Relaxed structures from a DFT study of one Cu atom on free-standing graphene with a divacancy whose 4 rim atoms are replaced by O

They can include metastable forms and reference structures, such as a clean host or a free molecule. Learned potentials proposed many of the starting structures, and made any amorphous part.

A slab (C66CuO4, net moment 1 μB), relaxed in r2SCAN+rVV10:
71
Lattice="14.7285 0 0 -7.3642 12.7552 0 0 0 14" pbc="T T F"
O -0.562 1.816 5.796
O 1.86 0.409 5.929
C 0.627 2.481 5.942
C 9.219 0.343 5.981
C 11.68 0.297 6.017
C 4.275 0.369 5.961
C 6.746 0.352 5.97
C 1.847 1.784 5.952
C 4.3 1.79 5.97
C 6.763 1.769 5.982
C 9.24 1.756 6.004
C 10.486 2.439 6.04
C 3.067 2.495 5.972
C 5.528 2.481 5.981
C 7.998 2.471 5.999
C 0.631 3.896 5.981
C 3.072 3.906 5.985
C 5.532 3.9 5.992
C 7.995 3.885 6.013
C -0.602 4.617 5.971
C 1.847 4.609 5.99
C 4.305 4.607 5.991
C 6.762 4.599 6.005
C 9.228 4.587 6.03
C 11.681 4.598 6.042
C -3.063 6.023 6.005
C -0.614 6.03 5.958
C 1.84 6.03 5.978
C 4.299 6.02 5.993
C 6.752 6.014 6.009
C 9.215 6.012 6.019
C -1.846 6.743 5.978
C 0.613 6.74 5.959
C 3.066 6.73 5.982
C 5.527 6.721 6
C 7.98 6.727 6.014
C 10.432 6.735 6.005
C 3.06 8.145 5.976
C 5.517 8.141 5.999
C 7.963 8.136 6.009
C -4.309 8.16 5.992
C -1.857 8.166 5.97
C 0.605 8.153 5.958
C 4.294 8.847 5.988
C -3.095 8.883 5.977
C -0.63 8.866 5.958
C 1.834 8.852 5.967
C 6.735 8.853 6.007
C 9.182 8.869 6
C -5.586 10.269 5.995
C -3.123 10.306 5.968
C -0.636 10.281 5.957
C 1.837 10.27 5.968
C 4.3 10.258 5.997
C 6.738 10.268 6.015
O 7.938 10.943 6.02
C -4.385 11.034 5.971
C -1.876 10.994 5.96
C 0.6 10.983 5.96
C 3.064 10.961 5.982
C 5.522 10.971 6.025
C -1.856 12.406 5.963
C 0.614 12.396 5.968
C 3.082 12.38 5.983
C -4.32 12.458 5.954
C 11.737 1.7 6.067
C -1.811 3.904 6.06
C 10.462 3.869 6.051
O 5.505 12.345 6.074
C 12.98 2.465 6.247
Cu 13.036 2.458 8.204

A slab (C66CuO4, net moment 1 μB), relaxed in r2SCAN+rVV10:
71
Lattice="14.7285 0 0 -7.3642 12.7552 0 0 0 14" pbc="T T F"
O 1.85 0.401 5.904
O -0.598 1.815 5.91
C 11.669 0.299 5.984
C 4.262 0.365 5.99
C 6.735 0.354 5.988
C 9.207 0.351 5.985
C 11.728 1.723 5.981
C 4.285 1.792 5.986
C 6.749 1.772 5.982
C 9.224 1.762 5.985
C 3.063 2.494 6.016
C 5.514 2.484 5.982
C 7.981 2.475 5.984
C 10.468 2.451 5.987
C 12.926 2.491 5.981
C -1.836 3.885 6.005
C 0.608 3.912 6.027
C 3.059 3.908 6.02
C 5.516 3.901 5.989
C 7.976 3.891 5.987
C 10.443 3.876 5.996
C -0.612 4.619 6.004
C 1.834 4.615 6.026
C 4.289 4.609 6.001
C 6.745 4.602 5.99
C 9.205 4.596 5.994
C 11.655 4.598 6.008
C -3.082 6.022 6.006
C -0.627 6.029 6.003
C 1.826 6.031 6.011
C 4.283 6.024 6.001
C 6.736 6.018 5.995
C 9.196 6.015 5.998
C -1.861 6.743 6.003
C 0.6 6.74 6.006
C 3.055 6.733 6.005
C 5.511 6.726 5.997
C 7.961 6.731 5.997
C 10.417 6.736 6.001
C 3.048 8.148 6.001
C 5.502 8.144 5.997
C 7.945 8.14 5.996
C -4.321 8.161 5.997
C -1.868 8.161 6.001
C 0.593 8.154 6.003
C 4.281 8.849 5.998
C -3.107 8.881 5.997
C -0.639 8.865 6
C 1.823 8.855 6.001
C 6.723 8.856 5.995
C 9.169 8.872 5.993
C -5.597 10.268 5.987
C -3.132 10.303 5.991
C -0.643 10.282 5.996
C 1.828 10.272 5.996
C 4.287 10.262 5.995
C 6.726 10.272 5.993
O 7.929 10.945 5.99
C -4.393 11.03 5.981
C -1.886 10.994 5.993
C 0.59 10.984 5.994
C 3.056 10.963 5.993
C 5.512 10.973 5.993
C -1.867 12.404 5.994
C 0.604 12.401 5.988
C 3.078 12.389 5.987
O 5.493 12.352 5.991
C -4.326 12.452 5.973
C 1.834 1.768 6.086
C 0.594 2.483 6.092
Cu 1.26 2.197 8.096

A slab (C66CuO4), relaxed in r2SCAN+rVV10:
71
Lattice="14.7285 0 0 -7.3642 12.7552 0 0 0 14" pbc="T T F"
C 4.31 4.614 6.545
C 1.838 6.041 6.546
C 4.299 6.021 6.527
C 3.062 6.735 6.528
C 5.523 6.715 6.545
C 3.051 8.142 6.545
C 1.86 1.831 6.644
C 4.31 1.796 6.639
C 6.769 1.771 6.649
C 0.653 2.528 6.645
C 3.084 2.514 6.604
C 5.532 2.483 6.622
C 0.633 3.93 6.605
C 3.078 3.918 6.554
C 5.536 3.901 6.581
C 7.998 3.885 6.637
C -0.602 4.632 6.642
C 1.851 4.626 6.555
C 6.763 4.598 6.596
C -0.618 6.034 6.625
C 6.753 6.009 6.582
C 0.608 6.746 6.583
C 7.98 6.722 6.624
C 5.51 8.13 6.554
C 7.963 8.124 6.641
C 0.598 8.158 6.597
C 4.283 8.838 6.554
C 6.728 8.826 6.605
C -0.637 8.871 6.638
C 1.825 8.854 6.582
C 4.277 10.241 6.604
C 6.708 10.228 6.644
C 1.829 10.273 6.623
C 5.501 10.924 6.644
C 3.052 10.96 6.64
C 9.215 0.346 6.675
C 11.659 0.307 6.72
C 4.278 0.374 6.683
C 6.748 0.358 6.664
C 11.749 1.72 6.715
C 9.241 1.758 6.678
C 10.485 2.45 6.692
C 8.001 2.473 6.655
C 12.928 2.504 6.721
C -1.817 3.894 6.686
C 10.462 3.873 6.68
C 9.222 4.589 6.657
C 11.672 4.601 6.678
C -3.066 6.024 6.668
C 9.215 6.007 6.652
C -1.853 6.749 6.653
C 10.428 6.731 6.668
C -4.311 8.155 6.678
C -1.861 8.167 6.658
C -3.101 8.883 6.681
C 9.179 8.862 6.685
C -5.566 10.252 6.721
C -3.123 10.306 6.693
C -0.64 10.283 6.656
C -4.387 11.036 6.715
C -1.879 10.998 6.679
C 0.593 10.985 6.65
C -4.298 12.449 6.719
C -1.854 12.41 6.675
C 0.613 12.398 6.664
C 3.083 12.381 6.683
O 1.859 0.445 6.762
O -0.546 1.833 6.765
O 7.908 10.922 6.763
O 5.503 12.311 6.763
Cu 0 -0.001 7.473
